Relaxed surfaces of EuPb (P4/mmm)

Miller indices refer to the conventional cell with roughly a = 3.7 Å, c = 4.6 Å. A slab's termination, or an adsorbate's site, needn't be the most stable one. Unless it was free, the lattice is the bulk crystal's, which may come from another functional.

A (110) slab (6 Eu and 6 Pb atoms), relaxed in RPBE:
12
Lattice="5.3202 0 0 0 9.4552 0 0 0 20.7802" pbc="T T F"
Eu 2.66 0 7.64
Eu 2.66 4.728 7.64
Pb 0 2.364 7.776
Pb 0 7.091 7.776
Eu 0 0 10.39
Pb 2.66 2.364 10.39
Eu 0 4.728 10.39
Pb 2.66 7.091 10.39
Pb 0 2.364 13.004
Pb 0 7.091 13.004
Eu 2.66 0 13.141
Eu 2.66 4.728 13.141
